Relaxed surfaces of BaGeLi2Se4 (I-42m)

Miller indices refer to the conventional cell with roughly a = 6.9 Å, c = 8.4 Å. A slab's termination, or an adsorbate's site, needn't be the most stable one. Unless it was free, the lattice is the bulk crystal's, which may come from another functional.

A (100) slab (3 Ba, 3 Ge, 6 Li and 12 Se atoms), relaxed in r2SCAN+rVV10:
24
Lattice="6.9821 0 0 0 8.3345 0 0 0 25.5072" pbc="T T F"
Se 5.711 2.672 7.778
Se 1.271 5.662 7.778
Ge 0 4.167 9.039
Ba 0 0 9.235
Li 3.837 2.558 9.43
Li 3.145 5.776 9.43
Se 1.455 2.876 10.469
Se 5.527 5.459 10.469
Se 4.9 1.349 11.424
Se 2.082 6.985 11.424
Ge 3.491 0 12.754
Li 0 2.138 12.754
Ba 3.491 4.167 12.754
Li 0 6.197 12.754
Se 2.082 1.349 14.084
Se 4.9 6.985 14.084
Se 5.527 2.876 15.038
Se 1.455 5.459 15.038
Li 3.145 2.558 16.077
Li 3.837 5.776 16.077
Ba 0 0 16.272
Ge 0 4.167 16.468
Se 1.271 2.672 17.729
Se 5.711 5.662 17.729

A (110) slab (3 Ba, 3 Ge, 6 Li and 12 Se atoms), relaxed in r2SCAN+rVV10:
24
Lattice="6.4607 0 0 -1.0849 6.369 0 0 0 30.6112" pbc="T T F"
Se 1.149 1.023 8.455
Li 5.499 2.173 8.693
Se 4.258 0.451 10.23
Ge 0.138 0.084 10.335
Ba 2.508 3.369 10.405
Se -0.665 4.096 10.396
Se 0.978 1.068 12.32
Li 3.389 0.231 12.786
Li 5.845 3.17 12.857
Se 3.537 4.345 13.373
Ba 0.095 0.034 15.306
Se 3.387 1.057 15.306
Ge 2.672 3.307 15.306
Se 0.32 3.405 15.306
Se 3.537 4.345 17.239
Li 3.389 0.231 17.825
Li 5.845 3.17 17.754
Se 0.978 1.068 18.291
Ba 2.508 3.369 20.206
Se -0.665 4.096 20.216
Ge 0.138 0.084 20.276
Se 4.258 0.451 20.381
Li 5.499 2.173 21.918
Se 1.149 1.023 22.156

A (101) slab (6 Ba, 6 Ge, 12 Li and 24 Se atoms), relaxed in r2SCAN+rVV10:
48
Lattice="6.9821 0 0 0 10.8726 0 0 0 31.8565" pbc="T T F"
Ba 6.949 0.2 8.262
Se 5.735 3.122 8.509
Se 2.011 8.654 8.611
Li 0.196 6.993 9.414
Li 3.89 2.161 9.982
Se 1.45 5.12 10.405
Ge 0.014 3.291 10.479
Ge 3.417 8.665 10.501
Se 4.808 10.615 10.487
Se 4.879 6.84 10.612
Se 1.433 1.386 10.743
Li 3.514 4.954 11.856
Li 6.968 10.218 11.963
Se 5.496 3.319 12.332
Se 2.103 8.78 12.475
Ba 6.925 6.385 13.201
Ba 3.432 0.914 13.339
Se 2.093 3.987 13.966
Se 5.577 9.408 14.029
Li 6.903 2.564 14.525
Li 3.442 7.972 14.59
Se 4.807 6.054 15.744
Se 1.293 0.627 15.773
Ge 3.423 4.154 15.901
Ge 6.915 9.576 15.956
Se 4.784 2.23 16.083
Se 1.316 7.676 16.113
Li 3.412 0.293 17.331
Li 6.934 5.759 17.266
Se 2.086 4.322 17.828
Se 5.584 9.743 17.89
Ba 6.923 1.944 18.517
Ba 3.433 7.345 18.656
Se 5.594 4.95 19.382
Se 2.004 10.412 19.524
Li 3.477 3.512 19.893
Li 0.023 8.776 20
Se 4.924 1.472 21.114
Se 1.388 6.89 21.245
Se 1.317 3.116 21.37
Ge 6.908 5.065 21.355
Ge 3.505 10.439 21.378
Se 4.941 8.61 21.452
Li 0.399 0.697 21.875
Li 3.687 6.737 22.442
Se 5.502 5.077 23.245
Se 2.244 10.608 23.348
Ba 3.458 2.658 23.595

A (211) slab (4 Ba, 4 Ge, 8 Li and 16 Se atoms), relaxed in r2SCAN+rVV10 with the first 13 atoms held:
32
Lattice="6.4607 0 0 1.6031 10.7537 0 0 0 26.8597" pbc="T T F"
Li 3.23 5.667 11.65
Se 7.336 6.836 11.655
Se 5.973 10.433 11.965
Se 4.648 3.51 12.155
Ba 2.688 9.629 12.381
Li 0.542 2.838 13.112
Se 4.113 6.983 13.748
Ge 6.461 6.8 13.843
Li 4.315 0.008 14.574
Se 1.96 1.178 14.579
Se 7.058 4.775 14.889
Se 7.336 8.606 15.079
Ba 3.773 3.971 15.305
Se 6.657 7.495 7.882
Se 4.614 1.736 8.666
Ge 2.296 7.369 8.655
Se 3.168 5.297 8.991
Li 0.321 0.536 9.054
Se 3.48 9.239 9.153
Ba 6.366 4.463 9.433
Li 5.875 8.576 10.123
Ge 3.822 1.71 10.851
Se 1.456 1.917 10.868
Li 3.317 7.695 16.171
Ge 1.113 1.124 16.817
Se 5.201 1.336 16.857
Li 6.845 4.879 17.342
Se 4.696 6.005 17.845
Se 3.203 9.781 17.846
Ba 6.32 8.934 18.048
Se 1.915 2.97 18.059
Li 4.352 3.49 18.514
